Relaxed structures from a DFT study of these cases:
- MoO2Cl2 adsorbed on a full inhibitor layer of butanethiol (bound by BuSH → C4H9S* + ½ H2; 5.7 per nm²) on bare Ru(0001)
- the reaction MoO2Cl2 → MoOCl2* + O* at a full inhibitor layer of butanethiol (bound by BuSH → C4H9S* + ½ H2; 5.7 per nm²) on bare Ru(0001)
- the reaction [C4H9S]* + MoO2Cl2 → Cl* + [C4H9S]MoO2Cl* at a full inhibitor layer of butanethiol (bound by BuSH → C4H9S* + ½ H2; 5.7 per nm²) on bare Ru(0001)
- MoO2Cl2 adsorbed on a full inhibitor layer of butanethiol (bound by BuSH → C4H9S* + ½ H2; 5.7 per nm²), less one molecule per cell, on bare Ru(0001)
- the reaction MoO2Cl2 → MoO2Cl2* (between the inhibitors) at a full inhibitor layer of butanethiol (bound by BuSH → C4H9S* + ½ H2; 5.7 per nm²), less one molecule per cell, on bare Ru(0001)
- the reaction MoO2Cl2 → MoOCl2* + O* at a full inhibitor layer of butanethiol (bound by BuSH → C4H9S* + ½ H2; 5.7 per nm²), less one molecule per cell, on bare Ru(0001)
- the reaction [C4H9S]* + MoO2Cl2 → Cl* + [C4H9S]MoO2Cl* at a full inhibitor layer of butanethiol (bound by BuSH → C4H9S* + ½ H2; 5.7 per nm²), less one molecule per cell, on bare Ru(0001)

They can include metastable forms and reference structures, such as a clean host or a free molecule. Learned potentials proposed many of the starting structures, and made any amorphous part.

A slab (C32Cl2H72MoO2Ru100S8), relaxed in r2SCAN+rVV10 with the first 50 atoms held:
217
Lattice="13.485 0 0 -6.7425 11.6784 0 0 0 27.5" pbc="T T F"
Ru 0 1.557 6
Ru 2.697 1.557 6
Ru 5.394 1.557 6
Ru 8.091 1.557 6
Ru 10.788 1.557 6
Ru -1.349 3.893 6
Ru 1.348 3.893 6
Ru 4.045 3.893 6
Ru 6.742 3.893 6
Ru 9.439 3.893 6
Ru -2.697 6.229 6
Ru 0 6.229 6
Ru 2.697 6.229 6
Ru 5.394 6.229 6
Ru 8.091 6.229 6
Ru -4.046 8.564 6
Ru -1.349 8.564 6
Ru 1.348 8.564 6
Ru 4.045 8.564 6
Ru 6.742 8.564 6
Ru -5.394 10.9 6
Ru -2.697 10.9 6
Ru 0 10.9 6
Ru 2.697 10.9 6
Ru 5.394 10.9 6
Ru 1.348 0.779 8.126
Ru 4.045 0.779 8.126
Ru 6.742 0.779 8.126
Ru 9.439 0.779 8.126
Ru 12.136 0.779 8.126
Ru 0 3.114 8.126
Ru 2.697 3.114 8.126
Ru 5.394 3.114 8.126
Ru 8.091 3.114 8.126
Ru 10.788 3.114 8.126
Ru -1.349 5.45 8.126
Ru 1.348 5.45 8.126
Ru 4.045 5.45 8.126
Ru 6.742 5.45 8.126
Ru 9.439 5.45 8.126
Ru -2.697 7.786 8.126
Ru 0 7.786 8.126
Ru 2.697 7.786 8.126
Ru 5.394 7.786 8.126
Ru 8.091 7.786 8.126
Ru -4.046 10.121 8.126
Ru -1.349 10.121 8.126
Ru 1.348 10.121 8.126
Ru 4.045 10.121 8.126
Ru 6.742 10.121 8.126
Ru 5.397 1.55 10.239
Ru 8.091 1.556 10.236
Ru 10.787 1.567 10.246
Ru 1.337 3.885 10.235
Ru 4.053 3.884 10.245
Ru -2.686 6.226 10.234
Ru -0.006 6.22 10.223
Ru 2.697 6.232 10.235
Ru 5.41 6.24 10.231
Ru 8.085 6.229 10.239
Ru -1.336 8.56 10.228
Ru 1.357 8.559 10.243
Ru 4.06 8.584 10.25
Ru 6.745 8.569 10.25
Ru 0.014 10.91 10.25
Ru 5.389 10.919 10.203
Ru 2.676 1.542 10.262
Ru 0.005 1.552 10.283
Ru -1.358 3.9 10.262
Ru 6.747 3.901 10.263
Ru 9.446 3.886 10.255
Ru -4.044 8.578 10.255
Ru -5.398 10.898 10.257
Ru -2.702 10.895 10.252
Ru 2.715 10.883 10.253
Ru 4.064 0.774 12.283
Ru 6.736 0.79 12.314
Ru 9.4 0.771 12.293
Ru 12.14 0.823 12.333
Ru -0.083 3.146 12.35
Ru 2.681 3.125 12.292
Ru 5.402 3.104 12.303
Ru 8.053 3.153 12.34
Ru -1.315 5.433 12.343
Ru 4.056 5.44 12.274
Ru 6.737 5.442 12.335
Ru 1.41 5.463 12.299
Ru 9.474 5.47 12.294
Ru -2.667 7.775 12.299
Ru 0.017 7.803 12.291
Ru 2.707 7.786 12.307
Ru 5.444 7.755 12.332
Ru 8.113 7.769 12.338
Ru -1.33 10.087 12.296
Ru 1.365 10.108 12.323
Ru 6.764 10.079 12.349
Ru 10.754 3.052 12.36
Ru -3.955 10.105 12.366
Ru 4.053 10.1 12.433
Ru 1.368 0.872 12.462
O 5.491 10.997 13.622
S -3.978 7.026 14.038
S 5.343 1.3 14.121
S 2.806 4.695 14.055
S 4 8.433 14.101
S 0.074 9.278 14.106
S 10.235 1.62 14.247
S -0.478 4.527 14.331
S 7.466 4.468 14.31
Mo -5.547 10.671 14.335
O -3.851 10.172 14.451
Cl 1.064 1.291 14.864
H 8.039 1.777 15.2
H 5.258 4.261 15.325
H 10.789 4.375 15.3
H -1.731 10.967 15.334
H 1.48 7.993 15.512
C 9.033 1.976 15.602
H 11.773 2.935 15.624
C -1.709 4.026 15.612
H -0.186 7.407 15.567
C 0.44 8.3 15.64
H 2.807 9.816 15.608
H 4.536 10.221 15.575
C 5.304 0.284 15.669
C 6.274 4.047 15.662
C 3.818 9.405 15.666
H 9.109 3.044 15.82
C 2.571 5.295 15.778
H 1.645 5.871 15.751
H 6.353 2.976 15.852
C 9.298 6.986 15.865
H 6.339 0.249 16.024
H 3.419 5.961 15.951
H 8.269 7.302 16.035
H 9.402 5.933 16.138
H -2.183 7.633 16.199
H 3.359 0.953 16.27
H -3.381 8.909 16.31
Cl 7.131 9.93 16.437
H 9.151 0.089 16.63
H 1.681 3.507 16.567
C -3.183 7.869 16.576
C 4.346 0.805 16.719
H 6.514 5.912 16.718
C 9.33 1.149 16.838
H 3.41 3.605 16.814
C 2.492 4.199 16.817
C 6.671 4.842 16.897
H 5.058 8.131 16.859
C 4.061 8.58 16.911
C 0.212 9.062 16.929
C -1.287 4.562 16.967
H -1.277 5.658 16.959
H 3.337 7.762 16.976
H -0.815 9.434 16.961
H 0.863 9.944 16.966
H 10.393 1.229 17.094
H 4.676 1.78 17.094
H 7.747 4.716 17.069
H -0.259 4.245 17.163
H -2.791 10.517 17.466
H 7.422 1.377 17.816
C -2.505 11.49 17.875
C 8.476 1.608 18.019
H 11.244 2.968 18.042
H 10.284 4.429 17.958
H 4.859 4.623 18.032
H 8.535 2.699 18.096
C -2.178 4.059 18.1
H -0.206 7.309 18.094
C -3.219 7.672 18.093
H 1.483 7.765 18.09
C 0.468 8.172 18.143
H 4.628 10.303 18.061
C 5.922 4.41 18.154
C 2.254 4.817 18.195
H 1.288 5.331 18.192
C 3.952 9.448 18.162
H 2.938 9.858 18.218
H 6.009 3.324 18.27
H -2.994 6.626 18.318
H -1.518 11.358 18.335
H 3.003 5.596 18.38
H 8.115 7.486 18.359
H 2.233 0.352 18.484
H -2.407 8.26 18.533
H -4.761 9.115 18.594
C -4.532 8.062 18.758
C 3.223 0.223 18.931
H 1.593 2.977 19.133
C 8.897 0.989 19.344
C 2.295 3.794 19.319
H 6.336 6.185 19.328
H 2.089 11.579 19.312
H 3.505 1.163 19.407
H 3.291 3.355 19.404
C 6.441 5.101 19.407
H 5.307 8.328 19.419
C 4.273 8.679 19.434
C -1.657 4.46 19.475
H 3.624 7.805 19.544
C 0.278 8.894 19.469
H 9.933 1.247 19.58
H 7.502 4.885 19.563
H -1.553 5.545 19.563
H -0.728 9.311 19.555
H 0.984 9.721 19.571
H -0.673 4.021 19.656
H -3.604 11.144 19.713
H -4.489 7.88 19.834
H 8.267 1.337 20.166
H -2.325 4.124 20.271
H 2.044 4.245 20.281
H 5.897 4.778 20.297
H 0.434 8.22 20.313
H 4.145 9.302 20.322

A slab (C32H72Ru100S8), relaxed in r2SCAN+rVV10 with the first 50 atoms held:
212
Lattice="13.485 0 0 -6.7425 11.6784 0 0 0 27.5" pbc="T T F"
Ru 0 1.557 6
Ru 2.697 1.557 6
Ru 5.394 1.557 6
Ru 8.091 1.557 6
Ru 10.788 1.557 6
Ru -1.349 3.893 6
Ru 1.348 3.893 6
Ru 4.045 3.893 6
Ru 6.742 3.893 6
Ru 9.439 3.893 6
Ru -2.697 6.229 6
Ru 0 6.229 6
Ru 2.697 6.229 6
Ru 5.394 6.229 6
Ru 8.091 6.229 6
Ru -4.046 8.564 6
Ru -1.349 8.564 6
Ru 1.348 8.564 6
Ru 4.045 8.564 6
Ru 6.742 8.564 6
Ru -5.394 10.9 6
Ru -2.697 10.9 6
Ru 0 10.9 6
Ru 2.697 10.9 6
Ru 5.394 10.9 6
Ru 1.348 0.779 8.126
Ru 4.045 0.779 8.126
Ru 6.742 0.779 8.126
Ru 9.439 0.779 8.126
Ru 12.136 0.779 8.126
Ru 0 3.114 8.126
Ru 2.697 3.114 8.126
Ru 5.394 3.114 8.126
Ru 8.091 3.114 8.126
Ru 10.788 3.114 8.126
Ru -1.349 5.45 8.126
Ru 1.348 5.45 8.126
Ru 4.045 5.45 8.126
Ru 6.742 5.45 8.126
Ru 9.439 5.45 8.126
Ru -2.697 7.786 8.126
Ru 0 7.786 8.126
Ru 2.697 7.786 8.126
Ru 5.394 7.786 8.126
Ru 8.091 7.786 8.126
Ru -4.046 10.121 8.126
Ru -1.349 10.121 8.126
Ru 1.348 10.121 8.126
Ru 4.045 10.121 8.126
Ru 6.742 10.121 8.126
Ru 2.677 1.553 10.241
Ru 5.395 1.554 10.232
Ru 10.789 1.558 10.239
Ru 4.055 3.882 10.244
Ru -2.691 6.232 10.232
Ru -0.005 6.223 10.228
Ru 2.696 6.233 10.248
Ru 5.418 6.239 10.243
Ru 8.081 6.225 10.243
Ru -4.047 8.574 10.243
Ru -1.335 8.563 10.234
Ru 4.056 8.566 10.237
Ru 6.737 8.572 10.239
Ru -2.703 10.883 10.237
Ru 2.701 10.903 10.222
Ru -0.002 1.558 10.276
Ru 8.09 1.552 10.257
Ru -1.353 3.894 10.26
Ru 1.339 3.888 10.253
Ru 6.741 3.9 10.27
Ru 9.446 3.884 10.259
Ru 1.362 8.556 10.253
Ru -5.397 10.898 10.255
Ru 0 10.909 10.25
Ru 5.401 10.909 10.258
Ru 4.013 0.746 12.269
Ru 12.169 0.749 12.348
Ru 1.341 0.754 12.302
Ru 6.746 0.773 12.325
Ru 9.434 0.754 12.3
Ru 2.668 3.095 12.314
Ru 5.381 3.081 12.323
Ru 10.771 3.086 12.343
Ru 8.063 3.151 12.344
Ru -1.311 5.429 12.328
Ru 4.065 5.432 12.277
Ru 1.408 5.462 12.315
Ru 9.476 5.464 12.298
Ru -2.688 7.806 12.301
Ru 0.017 7.811 12.304
Ru 2.713 7.787 12.331
Ru 5.45 7.781 12.329
Ru 8.11 7.809 12.327
Ru -4.076 10.149 12.297
Ru -1.372 10.092 12.316
Ru 1.349 10.124 12.314
Ru 4.056 10.103 12.296
Ru 6.791 10.14 12.294
Ru -0.038 3.14 12.371
Ru 6.738 5.411 12.367
S -3.998 7.076 14.014
S 5.247 1.407 14.061
S 10.596 1.531 14.115
S 2.824 4.713 14.058
S 4.111 8.596 14.052
S 0.058 9.33 14.084
S 7.612 4.422 14.337
S -0.448 4.558 14.313
H 2.677 0.116 14.917
H 2.616 1.84 15.166
H 10.767 4.419 15.208
H 8.638 1.089 15.427
H 5.457 3.869 15.351
C 2.973 0.908 15.619
C -1.722 4.227 15.612
H 1.498 8.182 15.565
H 4.981 10.224 15.554
C 4.487 0.933 15.703
C 9.537 1.667 15.653
H 9.266 2.726 15.696
C 6.498 3.804 15.674
H 1.771 6.036 15.732
C 0.473 8.538 15.697
C 4.196 9.474 15.679
H 3.235 9.993 15.745
H 6.753 2.752 15.82
H -1.636 3.165 15.846
C 2.638 5.374 15.766
C 9.239 7.28 15.816
H -0.185 7.668 15.78
H -4.14 9.421 15.807
H 3.545 5.958 15.934
H -1.835 11.628 15.931
H 8.159 7.226 15.956
H -2.591 8.622 16.005
H -6.289 11.545 16.102
H 0.41 1.606 16.299
H 9.698 6.409 16.291
C -3.643 8.581 16.308
H 4.852 1.662 16.434
H 1.555 3.715 16.577
H -1.565 6.134 16.606
C 0.756 0.68 16.77
H 3.295 3.586 16.762
C 2.457 4.291 16.807
C -1.404 5.072 16.836
H 6.393 5.622 16.825
H 5.401 8.058 16.755
H 1.008 10.334 16.752
H 10.429 0.139 16.88
C 10.207 1.207 16.93
C 6.757 4.593 16.947
H 3.668 7.799 16.916
C 4.441 8.574 16.872
C 0.34 9.472 16.882
H -0.679 9.873 16.926
C 2.271 0.697 16.955
H 11.173 1.707 17.058
H 7.839 4.669 17.115
H -0.338 4.974 17.071
H -4.139 11.436 17.409
H 0.23 0.558 17.721
H 2.553 1.493 17.654
C -3.765 8.719 17.826
H 7.732 9.587 17.777
H 10.202 4.85 17.881
H 8.383 0.937 18.043
H 5.027 3.872 18.011
C 9.321 1.497 18.141
H 9.042 2.558 18.131
C -2.216 4.676 18.066
H 7.745 7.861 18.146
H 1.665 8.322 18.13
H -3.216 9.611 18.144
H 5.193 10.147 18.137
H 11.374 3.598 18.224
C 6.108 3.951 18.169
C 2.355 4.893 18.207
H 1.555 5.643 18.216
C 0.659 8.752 18.19
C 4.421 9.37 18.174
H 3.462 9.896 18.244
H 6.477 2.923 18.269
H -3.267 7.868 18.305
H -0.026 7.904 18.304
C 8.277 8.802 18.311
H 3.28 5.437 18.435
H 1.175 3.289 19.064
H -1.868 6.493 19.207
H 2.911 3.121 19.328
C 2.093 3.844 19.279
C -1.774 5.411 19.324
H 1.26 10.502 19.323
C 6.385 4.726 19.449
H 5.996 5.744 19.378
H 5.588 8.006 19.385
C 4.615 8.5 19.407
H 8.227 9.025 19.379
C 0.559 9.667 19.403
H 10.266 0.103 19.516
C 9.996 1.161 19.465
H -0.726 5.197 19.548
H 3.847 7.724 19.464
H -0.446 10.089 19.49
H 10.917 1.737 19.589
H 7.46 4.796 19.638
H -2.368 5.119 20.193
H 9.346 1.382 20.313
H 1.99 4.296 20.268
H 5.922 4.254 20.318
H 0.78 9.132 20.328
H 4.563 9.09 20.324

A slab (C32H72Ru100S8), relaxed in r2SCAN+rVV10 with the first 50 atoms held:
212
Lattice="13.485 0 0 -6.7425 11.6784 0 0 0 27.5" pbc="T T F"
Ru 0 1.557 6
Ru 2.697 1.557 6
Ru 5.394 1.557 6
Ru 8.091 1.557 6
Ru 10.788 1.557 6
Ru -1.349 3.893 6
Ru 1.348 3.893 6
Ru 4.045 3.893 6
Ru 6.742 3.893 6
Ru 9.439 3.893 6
Ru -2.697 6.229 6
Ru 0 6.229 6
Ru 2.697 6.229 6
Ru 5.394 6.229 6
Ru 8.091 6.229 6
Ru -4.046 8.564 6
Ru -1.349 8.564 6
Ru 1.348 8.564 6
Ru 4.045 8.564 6
Ru 6.742 8.564 6
Ru -5.394 10.9 6
Ru -2.697 10.9 6
Ru 0 10.9 6
Ru 2.697 10.9 6
Ru 5.394 10.9 6
Ru 1.348 0.779 8.126
Ru 4.045 0.779 8.126
Ru 6.742 0.779 8.126
Ru 9.439 0.779 8.126
Ru 12.136 0.779 8.126
Ru 0 3.114 8.126
Ru 2.697 3.114 8.126
Ru 5.394 3.114 8.126
Ru 8.091 3.114 8.126
Ru 10.788 3.114 8.126
Ru -1.349 5.45 8.126
Ru 1.348 5.45 8.126
Ru 4.045 5.45 8.126
Ru 6.742 5.45 8.126
Ru 9.439 5.45 8.126
Ru -2.697 7.786 8.126
Ru 0 7.786 8.126
Ru 2.697 7.786 8.126
Ru 5.394 7.786 8.126
Ru 8.091 7.786 8.126
Ru -4.046 10.121 8.126
Ru -1.349 10.121 8.126
Ru 1.348 10.121 8.126
Ru 4.045 10.121 8.126
Ru 6.742 10.121 8.126
Ru 2.694 1.544 10.235
Ru 0.014 1.561 10.244
Ru 5.383 1.559 10.23
Ru 8.081 1.559 10.238
Ru 10.784 1.568 10.249
Ru -1.355 3.885 10.244
Ru 1.339 3.895 10.243
Ru 4.053 3.89 10.241
Ru 9.442 3.891 10.241
Ru -2.689 6.236 10.248
Ru -0.009 6.239 10.228
Ru 5.412 6.23 10.234
Ru 8.093 6.226 10.236
Ru -4.048 8.57 10.229
Ru 4.047 8.566 10.221
Ru 6.736 8.573 10.244
Ru -5.401 10.911 10.247
Ru -2.702 10.903 10.249
Ru 0.001 10.911 10.249
Ru 6.745 3.899 10.25
Ru 2.682 6.246 10.252
Ru -1.332 8.551 10.289
Ru 1.344 8.562 10.266
Ru 2.725 10.897 10.262
Ru 5.376 10.891 10.284
Ru 1.348 0.778 12.294
Ru 4.016 0.776 12.318
Ru 6.758 0.796 12.313
Ru 9.421 0.782 12.303
Ru 12.194 0.814 12.349
Ru -0.014 3.081 12.28
Ru 2.652 3.112 12.315
Ru 5.412 3.14 12.319
Ru 8.117 3.142 12.314
Ru 10.829 3.138 12.302
Ru -1.336 5.44 12.313
Ru 1.374 5.433 12.31
Ru 4.075 5.428 12.31
Ru 9.432 5.416 12.31
Ru 6.73 5.487 12.276
Ru -2.73 7.771 12.312
Ru 2.697 7.774 12.329
Ru 5.411 7.765 12.312
Ru 8.059 7.777 12.31
Ru -1.359 10.141 12.308
Ru 1.318 10.131 12.303
Ru 6.768 10.146 12.293
Ru -4.076 10.179 12.335
Ru -0.028 7.777 12.595
Ru 4.073 10.155 12.573
S 5.36 1.561 14.01
S 2.734 4.621 14.037
S -4.145 8.621 14.006
S 10.762 0.241 14.058
S 4.082 8.337 14.075
S 0.081 9.528 14.114
S 9.035 4.138 14.245
S -0.52 6.216 14.319
H 7.748 5.998 15.083
H 6.861 4.472 15.244
H -2.743 6.433 15.243
C 7.83 4.954 15.402
H -1.784 7.89 15.546
C -1.768 6.797 15.572
H 5.061 6.815 15.585
H 7.637 8.74 15.635
C -4.762 8.733 15.744
H 1.787 9.218 15.708
C 4.832 1.343 15.758
H 3.797 1.696 15.784
H 0.459 3.917 15.818
C 4.752 7.852 15.75
C 0.708 9.106 15.795
C 3.776 11.52 15.834
H 4.832 0.261 15.916
H 1.61 2.596 15.887
C 2.499 4.558 15.854
H 0.495 8.046 15.946
H 5.65 8.46 15.883
H -4.445 10.845 15.857
H 2.85 10.939 15.861
H 4.613 10.879 16.125
H 9.715 1.791 16.247
H 2.255 5.582 16.151
H -4.462 7.805 16.238
C 1.403 3.6 16.276
H 3.472 4.286 16.278
C -4.275 9.959 16.481
H 6.755 1.762 16.624
H 5.673 3.143 16.575
H -3.192 9.89 16.641
C 10.421 1.083 16.698
H 11.391 1.587 16.723
H 2.834 7.533 16.664
H 0.374 11.018 16.73
C 5.708 2.063 16.761
C 8.303 4.838 16.838
H 9.341 5.186 16.911
C -1.392 6.263 16.943
C 3.8 7.977 16.922
H -0.97 9.897 16.877
C 0.124 9.963 16.899
H -1.606 5.187 16.984
H 8.314 3.783 17.134
H -0.309 6.356 17.098
H 3.608 9.032 17.14
H 7.341 6.664 17.434
H 7.416 10.231 17.628
H 6.399 5.228 17.73
C 1.273 3.573 17.796
C 7.415 5.63 17.789
C -4.995 10.112 17.819
H 0.131 1.729 17.894
H -0.848 3.194 17.891
H 4.491 6.225 17.945
H -3.197 6.928 17.917
H 2.22 0.535 18.036
H 8.937 0.339 18.054
C 9.965 0.716 18.11
C -2.115 6.98 18.079
H -1.86 8.046 18.05
C 5.253 1.756 18.183
H 2.197 3.177 18.235
H 1.176 4.6 18.169
C 4.347 7.287 18.17
H 5.28 0.672 18.329
H 4.202 2.046 18.295
C 0.08 2.756 18.264
C 0.642 9.503 18.26
H 1.729 9.619 18.285
H 5.339 7.687 18.404
H 0.454 8.428 18.362
H -4.888 9.188 18.401
H 3.83 11.56 18.486
C -4.475 11.293 18.624
H 9.515 2.755 18.699
H -3.431 11.141 18.907
C 10.035 1.878 19.092
H 7.152 2.217 19.122
C 6.09 2.446 19.248
H 5.98 3.53 19.188
C 7.894 5.617 19.235
H 2.439 7.027 19.166
H 11.069 2.168 19.281
H 8.863 6.111 19.333
H 0.02 2.719 19.355
C -1.767 6.397 19.442
C 3.433 7.429 19.379
H -1.065 10.142 19.438
C 0.025 10.24 19.438
H 0.261 11.307 19.407
H -2.056 5.344 19.5
H -5.052 11.448 19.538
H 8.01 4.597 19.606
H -0.69 6.452 19.625
H 3.311 8.476 19.665
H 7.19 6.133 19.892
H 9.58 1.62 20.05
H 3.832 6.891 20.241
H 5.799 2.136 20.254
H -2.271 6.928 20.253
H 0.393 9.846 20.387

A slab (C32Cl2H72MoO2Ru100S8), relaxed in r2SCAN+rVV10 with the first 50 atoms held:
217
Lattice="13.485 0 0 -6.7425 11.6784 0 0 0 27.5" pbc="T T F"
Ru 0 1.557 6
Ru 2.697 1.557 6
Ru 5.394 1.557 6
Ru 8.091 1.557 6
Ru 10.788 1.557 6
Ru -1.349 3.893 6
Ru 1.348 3.893 6
Ru 4.045 3.893 6
Ru 6.742 3.893 6
Ru 9.439 3.893 6
Ru -2.697 6.229 6
Ru 0 6.229 6
Ru 2.697 6.229 6
Ru 5.394 6.229 6
Ru 8.091 6.229 6
Ru -4.046 8.564 6
Ru -1.349 8.564 6
Ru 1.348 8.564 6
Ru 4.045 8.564 6
Ru 6.742 8.564 6
Ru -5.394 10.9 6
Ru -2.697 10.9 6
Ru 0 10.9 6
Ru 2.697 10.9 6
Ru 5.394 10.9 6
Ru 1.348 0.779 8.126
Ru 4.045 0.779 8.126
Ru 6.742 0.779 8.126
Ru 9.439 0.779 8.126
Ru 12.136 0.779 8.126
Ru 0 3.114 8.126
Ru 2.697 3.114 8.126
Ru 5.394 3.114 8.126
Ru 8.091 3.114 8.126
Ru 10.788 3.114 8.126
Ru -1.349 5.45 8.126
Ru 1.348 5.45 8.126
Ru 4.045 5.45 8.126
Ru 6.742 5.45 8.126
Ru 9.439 5.45 8.126
Ru -2.697 7.786 8.126
Ru 0 7.786 8.126
Ru 2.697 7.786 8.126
Ru 5.394 7.786 8.126
Ru 8.091 7.786 8.126
Ru -4.046 10.121 8.126
Ru -1.349 10.121 8.126
Ru 1.348 10.121 8.126
Ru 4.045 10.121 8.126
Ru 6.742 10.121 8.126
Ru 2.7 1.544 10.244
Ru 0.016 1.554 10.241
Ru 5.39 1.556 10.232
Ru 8.085 1.56 10.24
Ru 10.762 1.578 10.191
Ru -1.352 3.894 10.231
Ru 1.346 3.894 10.245
Ru 4.054 3.89 10.243
Ru -2.69 6.237 10.238
Ru -0.004 6.242 10.216
Ru 2.682 6.24 10.243
Ru 5.412 6.232 10.235
Ru 8.095 6.228 10.237
Ru -4.049 8.569 10.234
Ru 4.052 8.572 10.232
Ru -2.704 10.899 10.243
Ru 6.751 3.893 10.254
Ru 9.443 3.892 10.254
Ru -1.328 8.556 10.282
Ru 1.338 8.562 10.264
Ru 6.738 8.57 10.259
Ru -5.397 10.904 10.279
Ru 0.002 10.909 10.251
Ru 2.717 10.9 10.258
Ru 5.376 10.877 10.265
Ru 12.144 0.779 12.224
Ru 4.062 0.778 12.296
Ru 6.756 0.798 12.312
Ru 9.473 0.791 12.296
Ru -0.04 3.123 12.288
Ru 2.687 3.116 12.293
Ru 5.411 3.13 12.316
Ru 8.11 3.141 12.32
Ru 10.853 3.124 12.303
Ru 1.387 5.441 12.315
Ru 4.065 5.43 12.304
Ru 9.422 5.43 12.313
Ru -1.327 5.464 12.274
Ru 6.742 5.47 12.274
Ru 5.427 7.748 12.319
Ru -2.728 7.772 12.31
Ru 2.694 7.769 12.31
Ru 8.086 7.772 12.311
Ru -4.049 10.139 12.321
Ru -1.359 10.144 12.311
Ru 1.316 10.131 12.308
Ru 1.377 0.809 12.377
Ru 6.746 10.094 12.377
Ru -0.028 7.792 12.592
Ru 3.978 10.16 12.59
S 5.366 1.553 14.047
S 2.767 4.634 14.038
S 4.052 8.35 14.024
S -4.099 8.581 14.038
S 0.065 9.524 14.13
S 10.489 0.131 14.276
S 8.755 4.3 14.255
S -0.436 6.182 14.263
Mo 13.11 0.181 14.474
O 1.258 0.92 14.474
Cl -1.177 2.904 14.472
O 6.7 10.105 14.463
H 6.487 4.638 15.106
H -2.638 6.136 15.238
H 7.454 6.128 15.181
C 7.466 5.05 15.37
H 8.39 0.082 15.453
H 3.562 1.307 15.572
C -1.688 6.552 15.581
H -1.785 7.638 15.647
H 4.751 0.008 15.716
C 4.629 1.092 15.673
C 9.42 0.214 15.792
H 7.858 8.383 15.818
C -4.555 8.573 15.837
C 2.678 4.859 15.857
H 0.64 8.001 15.887
C 3.954 8.507 15.858
C 0.598 9.092 15.858
H 1.605 9.49 15.927
H -4.628 10.704 15.901
H 9.105 2.331 15.991
H 2.259 5.86 16.001
H 3.825 9.57 16.047
H 0.808 3.859 16.139
H 3.046 7.968 16.127
H 2.186 2.799 16.239
H 3.715 4.853 16.207
H 10.732 1.808 16.344
H 5.346 6.952 16.342
H -4.037 7.716 16.274
H 6.023 8.583 16.275
C 9.683 1.546 16.481
C 1.83 3.795 16.521
C -4.251 9.889 16.525
H 2.971 11.078 16.455
C 5.162 7.999 16.602
H -3.169 10.026 16.603
H 5.156 2.88 16.742
H -1.336 9.356 16.725
C 5.269 1.793 16.85
C 7.872 4.724 16.798
H -1.247 4.837 16.796
Cl 12.695 0.202 16.874
H 6.349 1.595 16.86
H 8.942 4.937 16.905
C -1.226 5.929 16.887
C -0.308 9.661 16.93
H -0.289 10.756 16.887
H 7.76 3.649 16.974
H -0.178 6.199 17.075
H 7.211 6.568 17.654
H 6.029 5.279 17.75
H 7.516 9.838 17.81
C 7.099 5.498 17.852
H -3.11 6.051 17.916
C -4.89 9.981 17.913
C 9.418 1.496 17.985
C 1.838 3.947 18.039
H 3.56 1.513 18.121
C -2.075 6.373 18.071
H -2.104 7.466 18.099
C 4.96 8.164 18.112
C 4.64 1.339 18.165
H 8.34 1.536 18.189
H 2.192 9.769 18.227
H 4.766 0.254 18.27
H 9.905 3.591 18.311
H 1.504 4.957 18.307
H 2.904 7.436 18.268
H 0.251 8.11 18.318
C 0.093 9.194 18.334
H 4.721 9.214 18.317
H -4.771 11.009 18.27
H 9.772 0.537 18.375
H -0.077 2.997 18.354
H 2.868 3.861 18.409
H 1.274 1.898 18.483
H 4.13 6.2 18.526
H 11.225 2.464 18.623
H 5.911 7.975 18.619
C 10.147 2.611 18.723
C 0.95 2.914 18.716
C 3.89 7.252 18.701
H -4.476 7.972 18.655
C -4.329 9.015 18.946
C 1.326 9.895 18.882
H -0.749 9.366 19.013
H 1.144 10.967 18.982
H -3.255 9.167 19.091
H 5.109 3.133 19.289
C 7.552 5.19 19.272
C 5.232 2.05 19.373
H -1.544 4.748 19.407
H 8.596 5.475 19.423
C -1.565 5.84 19.402
H 6.303 1.848 19.462
H 7.471 4.123 19.489
H -0.548 6.19 19.6
H 9.901 2.625 19.787
H 0.943 3.036 19.801
H 3.799 7.396 19.779
H -4.815 9.155 19.913
H 1.601 9.506 19.864
H 6.95 5.73 20.006
H -2.197 6.168 20.231
H 4.754 1.731 20.301
